Relaxed surfaces of SiLiNO (Pca21)

Miller indices refer to the conventional cell with roughly a = 5.2 Å, b = 6.4 Å, c = 4.7 Å. A slab's termination, or an adsorbate's site, needn't be the most stable one. Unless it was free, the lattice is the bulk crystal's, which may come from another functional.

A (010) slab (8 Li, 8 N, 8 O and 8 Si atoms), relaxed in r2SCAN:
32
Lattice="4.7465 0 0 0 5.1868 0 0 0 25.3192" pbc="T T F"
Li 0.068 0.525 7.166
Li 2.441 2.069 7.166
O 1.955 0.24 7.309
O 4.328 2.353 7.309
Si 4.718 3.006 8.711
Si 2.344 4.774 8.711
N 1.705 3.155 8.935
N 4.078 4.625 8.935
N 1.702 0.561 10.039
N 4.076 2.032 10.039
Si 4.719 0.419 10.258
Si 2.346 2.174 10.258
O 1.956 2.806 11.673
O 4.329 4.974 11.673
Li 0.028 3.097 11.939
Li 2.401 4.683 11.939
Li 0.028 0.504 13.38
Li 2.401 2.09 13.38
O 1.956 0.212 13.646
O 4.329 2.381 13.646
Si 4.719 3.013 15.061
Si 2.346 4.768 15.061
N 1.702 3.155 15.28
N 4.076 4.625 15.28
N 1.705 0.562 16.384
N 4.078 2.031 16.384
Si 4.718 0.413 16.608
Si 2.344 2.18 16.608
O 1.955 2.834 18.011
O 4.328 4.947 18.011
Li 0.068 3.118 18.153
Li 2.441 4.662 18.153
